Relaxed structures from a DFT study of NiCp adsorbed on Ni-terminated δ-Ni2Si(100) (axes b < a < c)

They can include metastable forms and reference structures, such as a clean host or a free molecule. Learned potentials proposed many of the starting structures, and made any amorphous part.

A slab (C5H5Ni49Si24), relaxed in rev-vdW-DF2 with the first 32 atoms held:
83
Lattice="10.2355 0 0 -0.551 10.2207 0 0 0 22.5" pbc="T T F"
Ni 0.311 1.679 6
Ni 7.85 4.234 6
Ni 5.154 6.789 6
Ni 2.457 9.344 6
Ni 4.737 0.949 6.646
Ni 2.041 3.504 6.646
Ni 9.58 6.059 6.646
Ni 6.883 8.614 6.646
Si 9.008 0.055 6.872
Si 6.311 2.61 6.872
Si 3.615 5.165 6.872
Si 0.918 7.72 6.872
Si 2.542 1.332 7.232
Si -0.155 3.887 7.232
Si 7.384 6.443 7.232
Si 4.687 8.998 7.232
Ni 8.507 2.226 7.459
Ni 5.81 4.782 7.459
Ni 3.114 7.337 7.459
Ni 0.417 9.892 7.459
Ni 6.777 0.401 8.104
Ni 4.081 2.956 8.104
Ni 1.384 5.511 8.104
Ni 8.923 8.067 8.104
Ni 0.762 2.154 8.508
Ni 8.3 4.709 8.508
Ni 5.604 7.264 8.508
Ni 2.907 9.819 8.508
Ni 9.268 0.329 9.154
Ni 6.571 2.884 9.154
Ni 3.874 5.439 9.154
Ni 1.178 7.994 9.154
Si 7.136 8.882 9.266
Si 4.989 1.232 9.359
Si 2.309 3.786 9.378
Si 9.849 6.326 9.356
Si 8.735 2.472 9.787
Si 6.033 5.003 9.795
Si 3.324 7.571 9.792
Si 0.647 10.132 9.786
Ni 2.775 1.587 9.941
Ni 0.089 4.134 9.938
Ni 7.627 6.679 9.895
Ni 4.912 9.254 9.901
Ni 7.162 0.864 10.562
Ni 4.514 3.381 10.555
Ni 1.783 5.967 10.552
Ni 9.359 8.476 10.587
Ni 0.374 1.748 11.046
Ni 7.9 4.293 11.048
Ni 5.16 6.797 10.969
Ni 2.514 9.394 11.037
Ni 6.855 8.589 11.446
Ni 4.747 0.929 11.609
Ni 2.064 3.526 11.618
Ni 9.561 6.06 11.605
Si 8.973 0.017 12.016
Ni 8.497 2.222 12.219
Si 7.388 6.431 12.215
Ni 3.077 7.309 12.246
Si 4.652 8.993 12.218
Ni 0.421 9.889 12.214
Si 2.553 1.339 12.272
Si 6.26 2.516 12.322
Si -0.15 3.892 12.27
Ni 5.793 4.748 12.252
Si 0.827 7.663 12.312
Si 3.591 5.135 12.5
Ni 4.07 2.926 12.939
Ni 1.358 5.494 12.933
Ni 6.842 0.263 12.97
Ni 8.813 8.127 13.003
Ni 5.553 7.2 13.33
C 8.124 9.121 14.826
C 6.745 9.636 14.79
C 8.096 7.716 14.976
C 5.884 8.464 15.032
H 8.986 9.759 15.024
C 6.686 7.302 15.108
H 7.075 0.347 15.331
H 8.931 7.102 15.315
H 4.857 8.552 15.391
H 6.385 6.351 15.553

A slab (C5H5Ni49Si24), relaxed in rev-vdW-DF2 with the first 32 atoms held:
83
Lattice="10.2355 0 0 -0.551 10.2207 0 0 0 22.5" pbc="T T F"
Ni 0.311 1.679 6
Ni 7.85 4.234 6
Ni 5.154 6.789 6
Ni 2.457 9.344 6
Ni 4.737 0.949 6.646
Ni 2.041 3.504 6.646
Ni 9.58 6.059 6.646
Ni 6.883 8.614 6.646
Si 9.008 0.055 6.872
Si 6.311 2.61 6.872
Si 3.615 5.165 6.872
Si 0.918 7.72 6.872
Si 2.542 1.332 7.232
Si -0.155 3.887 7.232
Si 7.384 6.443 7.232
Si 4.687 8.998 7.232
Ni 8.507 2.226 7.459
Ni 5.81 4.782 7.459
Ni 3.114 7.337 7.459
Ni 0.417 9.892 7.459
Ni 6.777 0.401 8.104
Ni 4.081 2.956 8.104
Ni 1.384 5.511 8.104
Ni 8.923 8.067 8.104
Ni 0.762 2.154 8.508
Ni 8.3 4.709 8.508
Ni 5.604 7.264 8.508
Ni 2.907 9.819 8.508
Ni 9.268 0.329 9.154
Ni 6.571 2.884 9.154
Ni 3.874 5.439 9.154
Ni 1.178 7.994 9.154
Si 9.822 6.315 9.259
Si 4.996 1.222 9.379
Si 2.308 3.768 9.367
Si 7.131 8.896 9.367
Si 3.369 7.601 9.717
Si 0.667 10.161 9.718
Si 8.755 2.462 9.805
Si 6.031 5.042 9.806
Ni 0.092 4.131 9.929
Ni 7.613 6.702 9.929
Ni 2.776 1.591 9.981
Ni 4.933 9.246 9.982
Ni 7.19 0.854 10.537
Ni 4.511 3.393 10.537
Ni 1.921 5.933 10.576
Ni 9.314 8.625 10.576
Ni 2.446 9.332 10.961
Ni 0.386 1.575 11.119
Ni 7.87 4.256 11.054
Ni 5.043 6.858 11.121
Ni 9.541 6.019 11.469
Ni 4.718 0.93 11.612
Ni 1.987 3.528 11.625
Ni 6.908 8.562 11.626
Si 0.88 7.68 11.681
Ni 8.497 2.184 12.219
Ni 5.768 4.771 12.219
Si 3.525 5.154 12.244
Si 8.448 10.186 12.242
Si 2.486 1.375 12.329
Si 6.261 2.558 12.28
Si -0.188 3.874 12.263
Si 7.372 6.409 12.264
Si 4.731 8.947 12.331
Ni 2.977 7.392 12.601
Ni 0.478 9.761 12.597
Ni 6.783 0.373 12.904
Ni 4.051 2.962 12.904
Ni 1.236 5.633 12.947
Ni 9.053 7.925 12.948
Ni 2.903 9.821 13.369
C 1.789 8.661 14.526
C 2.055 7.21 14.592
C 0.323 8.825 14.592
C 0.792 6.525 14.761
C -0.271 7.517 14.762
H 2.983 6.821 15.02
H -0.129 9.724 15.019
H 2.424 9.342 15.169
H 0.687 5.569 15.283
H 9.018 7.344 15.283

A slab (C5H5Ni49Si24), relaxed in rev-vdW-DF2 with the first 32 atoms held:
83
Lattice="10.2355 0 0 -0.551 10.2207 0 0 0 22.5" pbc="T T F"
Ni 0.311 1.679 6
Ni 7.85 4.234 6
Ni 5.154 6.789 6
Ni 2.457 9.344 6
Ni 4.737 0.949 6.646
Ni 2.041 3.504 6.646
Ni 9.58 6.059 6.646
Ni 6.883 8.614 6.646
Si 9.008 0.055 6.872
Si 6.311 2.61 6.872
Si 3.615 5.165 6.872
Si 0.918 7.72 6.872
Si 2.542 1.332 7.232
Si -0.155 3.887 7.232
Si 7.384 6.443 7.232
Si 4.687 8.998 7.232
Ni 8.507 2.226 7.459
Ni 5.81 4.782 7.459
Ni 3.114 7.337 7.459
Ni 0.417 9.892 7.459
Ni 6.777 0.401 8.104
Ni 4.081 2.956 8.104
Ni 1.384 5.511 8.104
Ni 8.923 8.067 8.104
Ni 0.762 2.154 8.508
Ni 8.3 4.709 8.508
Ni 5.604 7.264 8.508
Ni 2.907 9.819 8.508
Ni 9.268 0.329 9.154
Ni 6.571 2.884 9.154
Ni 3.874 5.439 9.154
Ni 1.178 7.994 9.154
Si 9.829 6.322 9.281
Si 4.999 1.225 9.373
Si 2.312 3.772 9.359
Si 7.136 8.899 9.36
Si 3.369 7.604 9.706
Si 0.67 10.161 9.706
Si 8.761 2.459 9.809
Si 6.029 5.048 9.809
Ni 0.095 4.133 9.917
Ni 7.616 6.705 9.917
Ni 2.776 1.588 9.974
Ni 4.93 9.245 9.973
Ni 7.187 0.856 10.536
Ni 4.513 3.39 10.536
Ni 1.92 5.954 10.57
Ni 9.336 8.626 10.57
Ni 7.875 4.26 11.041
Ni 2.4 9.284 10.995
Ni 0.385 1.535 11.15
Ni 5.007 6.855 11.149
Ni 9.535 6.012 11.494
Ni 4.71 0.92 11.601
Ni 1.995 3.518 11.605
Ni 6.9 8.569 11.605
Si 0.863 7.662 11.796
Ni 8.498 2.189 12.213
Si -0.175 3.875 12.248
Ni 5.774 4.771 12.213
Si 7.373 6.422 12.249
Si 2.493 1.369 12.312
Si 6.254 2.549 12.283
Si 3.527 5.17 12.273
Si 4.727 8.951 12.312
Si 8.467 10.187 12.274
Ni 2.985 7.417 12.756
Ni 0.506 9.767 12.757
Ni 6.792 0.37 12.897
Ni 4.049 2.969 12.897
Ni 1.296 5.576 12.939
Ni 8.993 7.982 12.939
Ni 2.95 9.864 13.381
C 1.396 7.131 14.366
C 0.308 8.166 14.367
H 1.155 6.096 14.749
C 2.604 7.792 14.826
H 9.523 7.873 14.751
C 0.908 9.405 14.828
C 2.302 9.172 15.134
H 0.891 0.021 15.24
H 3.468 7.266 15.237
H 2.881 9.779 15.835

A slab (C5H5Ni49Si24), relaxed in rev-vdW-DF2 with the first 32 atoms held:
83
Lattice="10.2355 0 0 -0.551 10.2207 0 0 0 22.5" pbc="T T F"
Ni 0.311 1.679 6
Ni 7.85 4.234 6
Ni 5.154 6.789 6
Ni 2.457 9.344 6
Ni 4.737 0.949 6.646
Ni 2.041 3.504 6.646
Ni 9.58 6.059 6.646
Ni 6.883 8.614 6.646
Si 9.008 0.055 6.872
Si 6.311 2.61 6.872
Si 3.615 5.165 6.872
Si 0.918 7.72 6.872
Si 2.542 1.332 7.232
Si -0.155 3.887 7.232
Si 7.384 6.443 7.232
Si 4.687 8.998 7.232
Ni 8.507 2.226 7.459
Ni 5.81 4.782 7.459
Ni 3.114 7.337 7.459
Ni 0.417 9.892 7.459
Ni 6.777 0.401 8.104
Ni 4.081 2.956 8.104
Ni 1.384 5.511 8.104
Ni 8.923 8.067 8.104
Ni 0.762 2.154 8.508
Ni 8.3 4.709 8.508
Ni 5.604 7.264 8.508
Ni 2.907 9.819 8.508
Ni 9.268 0.329 9.154
Ni 6.571 2.884 9.154
Ni 3.874 5.439 9.154
Ni 1.178 7.994 9.154
Si 4.986 1.216 9.274
Si 2.285 3.783 9.393
Si 9.837 6.329 9.377
Si 7.151 8.872 9.391
Si 8.759 2.46 9.758
Si 6.031 5.048 9.758
Si 3.338 7.587 9.789
Si 0.656 10.13 9.788
Ni 2.783 1.585 9.931
Ni 4.927 9.256 9.917
Ni 0.085 4.138 9.982
Ni 7.623 6.695 9.984
Ni 4.447 3.436 10.547
Ni 1.815 5.962 10.547
Ni 9.354 8.515 10.546
Ni 7.234 0.784 10.572
Ni 7.9 4.287 10.941
Ni 0.398 1.729 11.015
Ni 5.199 6.881 11.007
Ni 2.514 9.402 11.072
Ni 4.752 0.961 11.501
Ni 9.571 6.045 11.616
Ni 2.031 3.459 11.665
Ni 6.837 8.594 11.666
Si 6.333 2.64 11.85
Ni 8.56 2.16 12.164
Ni 5.742 4.829 12.164
Ni 3.118 7.322 12.232
Si 4.679 9.034 12.25
Ni 0.407 9.891 12.232
Si 8.392 10.167 12.235
Si 2.582 1.324 12.275
Si 3.515 5.088 12.276
Si 0.883 7.678 12.277
Si -0.189 3.901 12.362
Si 7.405 6.4 12.37
Ni 1.353 5.506 12.924
Ni 8.922 8.034 12.919
Ni 6.718 0.585 12.999
Ni 4.251 2.909 12.966
Ni 7.706 4.065 13.346
C 5.8 1.363 14.821
C 5.258 2.72 14.772
C 7.214 1.439 14.915
H 5.19 0.488 15.044
C 7.587 2.858 15.036
C 6.388 3.628 14.982
H 4.284 2.946 15.234
H 7.864 0.632 15.257
H 6.262 4.643 15.362
H 8.517 3.169 15.516
